Relaxed surfaces of Ta2S (Pbcm)

Miller indices refer to the conventional cell with roughly a = 7.4 Å, b = 5.6 Å, c = 15.2 Å. A slab's termination, or an adsorbate's site, needn't be the most stable one. Unless it was free, the lattice is the bulk crystal's, which may come from another functional.

A (124) slab (60 S and 120 Ta atoms), relaxed in r2SCAN:
180
Lattice="15.805 0 0 3.9914 18.5165 0 0 0 25.4569" pbc="T T F"
S 1.414 0.145 7.422
S 12.727 15.845 7.432
Ta 15.411 9.472 7.715
Ta 8.351 8.213 7.775
S 7.921 0.826 7.919
S 14.307 2.367 7.936
S 10.648 4.64 7.873
S 16.675 5.343 7.944
S 3.328 9.317 7.895
S 16.446 11.688 7.947
Ta 5.918 6.626 7.973
Ta 14.34 6.709 8.043
S 18.337 15.216 8.026
S 10.517 9.433 8.069
Ta 5.905 9.561 8.163
Ta 14.002 18.057 8.312
Ta 6.009 3.979 8.407
Ta 11.16 6.927 8.41
S 3.924 2.653 8.484
Ta 17.39 7.577 8.457
S 6.474 11.954 8.508
Ta 5.623 0.822 8.588
Ta 12.984 4.374 8.577
Ta 10.742 14.762 8.624
Ta 3.583 5.278 8.736
Ta 5.83 16.75 8.783
Ta 15.247 0.111 8.879
Ta 12.47 1.086 8.925
Ta 12.908 9.187 8.888
Ta 8.703 16.609 8.931
Ta 16.599 16.847 8.951
Ta 16.653 13.857 9.078
Ta 8.514 5.901 9.182
Ta 11.543 17.203 9.323
Ta 7.509 14.057 9.434
Ta 14.268 15.391 9.357
Ta 8.441 10.705 9.451
Ta 2.967 0.48 9.705
S 10.319 1.741 9.759
Ta 17.608 10.103 9.816
Ta 4.245 8.056 9.877
S 9.692 12.857 9.926
Ta 14.973 11.293 9.999
S 12.549 11.281 10.092
S 7.652 3.669 10.155
Ta 15.39 5.498 10.195
Ta 7.104 8.198 10.198
Ta 15.241 8.336 10.163
S 5.425 14.845 10.208
S 1.195 2.186 10.266
Ta 19.091 16 10.285
Ta 14.616 2.44 10.505
Ta 10.075 8.596 10.479
S 3.501 11.718 10.456
Ta 7.998 1.159 10.605
Ta 12.824 6.8 10.627
S 12.093 15.222 10.654
Ta 5.343 2.525 10.822
Ta 5.998 5.623 10.763
S 10.41 6.197 10.807
Ta 5.815 10.729 10.923
S 15.057 13.603 10.939
Ta 14.611 18.072 10.93
S 12.969 4.269 10.991
S 3.601 5.913 10.98
Ta 9.412 18.172 11.145
Ta 17.558 18.277 11.141
Ta 9.668 15.274 11.185
Ta 7.004 16.584 11.415
Ta 0.664 0.05 11.489
Ta 1.808 7.555 11.511
Ta 16.383 15.651 11.613
Ta 17.342 12.63 11.72
Ta 11.977 2.059 11.831
Ta 10.705 11.416 11.844
Ta 13.206 9.643 11.893
Ta 8.112 12.726 12.033
S 3.429 3.16 12.18
Ta 8.29 9.775 12.202
S 16.498 5.26 12.3
Ta 8.443 6.895 12.347
Ta 16.095 9.938 12.299
S 18.685 14.627 12.331
Ta 11.948 17.242 12.318
Ta 3.256 10.157 12.407
S 5.701 12.768 12.357
S 10.124 3.557 12.505
Ta 7.693 3.767 12.612
Ta 1.047 2.75 12.683
S 12.34 13.109 12.703
Ta 15.017 7.308 12.845
Ta 5.858 8.325 12.774
S 14.361 16.482 12.754
S 12.586 7.517 12.952
Ta 3.649 0.918 13.05
Ta 14.267 4.179 13.11
Ta 14.753 12.349 13.139
S 8.016 14.964 13.126
S 5.195 16.823 13.1
Ta 6.615 1.137 13.158
S 6.212 5.814 13.157
Ta 14.42 1.299 13.255
S 3.476 7.914 13.277
Ta 18.589 16.865 13.424
Ta 9.504 1.431 13.564
Ta 10.732 9.015 13.626
Ta 15.996 18.175 13.613
Ta 9.359 16.961 13.737
Ta 10.318 13.94 13.844
Ta 5.097 3.519 13.946
Ta 6.241 11.024 13.968
Ta 3.892 13.007 14.042
Ta 9.143 11.314 14.316
Ta 17.289 11.42 14.312
Ta 17.033 14.317 14.272
Ta 1.089 0.346 14.533
S 3.303 5.161 14.477
S 9.741 6.806 14.465
Ta 12.09 11.519 14.527
S 11.644 15.988 14.518
Ta 17.367 8.55 14.635
S 12.299 4.877 14.65
Ta 16.712 5.452 14.694
Ta 9.886 4.275 14.83
S 14.609 14.369 14.803
Ta 14.712 9.916 14.852
Ta 12.635 2.479 14.978
Ta 8.094 8.634 14.952
S 7.396 17.873 15
S 5.71 8.888 15.191
Ta 7.61 13.591 15.172
S 5.471 14.746 15.249
Ta 7.469 2.738 15.293
Ta 15.605 2.876 15.259
Ta 7.319 5.576 15.262
S 15.058 7.406 15.301
S 14.152 18.31 15.365
S 17.009 16.734 15.531
Ta 11.728 18.298 15.458
Ta 5.102 0.971 15.641
Ta 2.659 3.019 15.58
S 12.391 9.334 15.698
Ta 3.938 10.595 15.751
Ta 14.269 0.369 16.006
Ta 3.387 15.534 16.023
Ta 15.159 12.388 16.133
Ta 12.433 14.2 16.1
Ta 14.196 5.173 16.275
Ta 10.048 15.734 16.379
Ta 10.239 9.989 16.532
Ta 10.102 12.745 16.506
Ta 17.998 12.983 16.526
Ta 9.801 1.888 16.569
Ta 7.462 10.964 16.578
Ta 3.321 5.797 16.721
Ta 5.066 12.841 16.674
Ta 15.959 14.829 16.833
Ta 9.725 6.701 16.88
Ta 17.087 10.253 16.869
S 4.422 17.637 16.949
Ta 5.32 3.498 17
Ta 11.549 4.148 17.047
Ta 16.7 7.096 17.049
S 2.981 8.422 16.973
Ta 12.699 11.534 17.144
Ta 1 1.514 17.294
S 12.193 1.642 17.388
Ta 8.37 4.366 17.414
S 8.364 14.375 17.431
Ta 0.986 4.449 17.484
S 6.035 5.732 17.513
S 8.403 8.707 17.521
S 14.789 10.249 17.537
S 10.255 17.903 17.51
S 3.576 1.758 17.562
S 12.061 6.435 17.584
Ta 7.299 1.603 17.742
Ta 14.359 2.862 17.682
S 5.491 10.93 18.035
S 13.974 13.747 18.025

A (021) slab (48 S and 96 Ta atoms), relaxed in r2SCAN:
144
Lattice="7.3868 0 0 0 31.0167 0 0 0 26.0342" pbc="T T F"
S 3.32 9.502 7.314
Ta 0.138 11.524 7.404
S 6.583 0.622 7.639
S 4.329 17.857 7.603
Ta 0.491 27.584 7.83
S 3.354 13.544 7.894
S 3.168 2.079 7.954
S 4.463 21.696 8.272
S 3.143 6.005 8.431
Ta 1.179 9.041 8.439
Ta 5.528 9.921 8.443
S 6.498 7.547 8.497
S 4.463 24.933 8.495
S 1.209 23.324 8.609
Ta 6.844 25.037 8.599
Ta 5.507 12.745 8.821
Ta 6.427 17.228 8.775
Ta 2.034 18.155 8.785
Ta 1.034 1.465 8.956
Ta 2.875 11.314 8.96
Ta 1.179 13.552 9.033
Ta 2.228 25.798 8.992
Ta 5.439 2.341 9.135
Ta 4.903 27.227 9.245
Ta 4.6 19.574 9.285
Ta 2.087 21.017 9.291
Ta 5.475 5.292 9.449
Ta 6.869 29.826 9.369
Ta 2.922 3.899 9.525
S 6.582 14.919 9.526
Ta 6.654 21.932 9.52
S 4.474 29.564 9.505
Ta 0.937 6.212 9.645
Ta 2.234 28.625 9.586
Ta 0.099 11.151 10.063
Ta 7.351 19.333 10.198
Ta 0.186 3.617 10.438
S 3.037 16.658 10.4
Ta 0.038 27.048 10.426
S 1.487 30.803 10.54
Ta 6.754 8.547 10.917
S 4.43 1.144 10.975
Ta 0.648 16.516 11.102
Ta 0.663 24.253 11.077
Ta 2.143 9.521 11.169
Ta 4.757 11.039 11.178
Ta 5.247 25.26 11.288
Ta 5.297 17.496 11.402
S 3.129 21.21 11.421
S 4.348 5.653 11.539
S 4.388 8.6 11.466
Ta 6.797 0.918 11.589
Ta 2.127 12.478 11.575
Ta 6.726 13.471 11.602
Ta 2.588 18.834 11.568
S 6.018 22.815 11.639
S 3.024 24.243 11.726
S 1.419 7.147 11.761
Ta 2.625 26.682 11.765
Ta 2.17 1.905 11.9
Ta 4.922 3.332 11.887
Ta 5.27 28.244 11.88
S 4.366 13.307 12.115
Ta 5.383 20.363 12.102
Ta 6.735 5.74 12.235
Ta 0.762 21.295 12.186
Ta 2.142 4.773 12.325
Ta 0.693 29.167 12.261
S 1.334 14.7 12.702
Ta 0.004 10.827 12.752
S 3.056 28.87 12.812
Ta 0.132 18.611 12.975
Ta 7.255 26.389 13.059
S 4.331 16.129 13.222
Ta 7.383 3.156 13.282
S 6.052 30.3 13.332
Ta 5.245 9.21 13.709
Ta 0.652 8.243 13.799
Ta 6.694 15.832 13.774
Ta 6.625 23.704 13.848
S 3.02 0.676 13.919
Ta 2.004 24.636 13.932
Ta 2.465 10.651 14.147
Ta 5.217 12.078 14.134
Ta 2.117 16.756 14.154
S 5.967 6.836 14.273
Ta 4.762 18.318 14.269
S 4.363 20.757 14.308
Ta 0.66 0.512 14.432
Ta 0.59 13.065 14.445
S 1.368 22.185 14.396
Ta 5.26 1.505 14.46
S 3.038 8.33 14.495
Ta 4.798 26.166 14.466
S 2.999 5.383 14.568
S 4.258 23.789 14.614
Ta 2.09 27.504 14.632
Ta 2.14 19.74 14.746
Ta 2.63 2.944 14.856
Ta 5.244 4.462 14.865
Ta 6.739 28.483 14.932
Ta 6.723 20.747 14.957
Ta 0.633 5.436 15.117
S 2.957 12.839 15.059
S 5.9 14.197 15.494
Ta 7.201 10.366 15.596
Ta 7.349 17.952 15.608
S 4.35 28.342 15.634
Ta 0.036 25.666 15.836
Ta 7.287 2.832 15.971
Ta 6.45 7.771 16.389
Ta 5.153 16.375 16.448
Ta 4.465 10.084 16.509
S 2.912 15.436 16.529
Ta 0.733 23.068 16.515
S 0.805 30.081 16.508
Ta 1.912 8.691 16.585
Ta 0.518 15.174 16.665
Ta 5.3 23.982 16.744
Ta 2.787 25.426 16.75
Ta 2.484 17.773 16.789
Ta 1.948 11.642 16.899
Ta 6.208 0.431 17.002
Ta 5.159 19.202 17.042
Ta 4.512 2.669 17.074
Ta 6.353 12.518 17.078
Ta 1.88 1.238 17.213
Ta 5.353 26.845 17.249
Ta 0.96 27.772 17.259
Ta 0.543 19.962 17.435
S 6.177 21.676 17.426
S 0.889 6.436 17.537
S 2.924 20.067 17.539
Ta 1.858 4.062 17.591
Ta 6.208 4.942 17.595
S 4.243 7.978 17.603
S 2.924 23.304 17.762
S 4.032 0.439 18.14
S 4.218 11.904 18.08
Ta 6.896 17.416 18.204
S 0.804 13.361 18.395
S 3.058 27.143 18.431
Ta 7.249 2.459 18.63
S 4.067 4.481 18.72
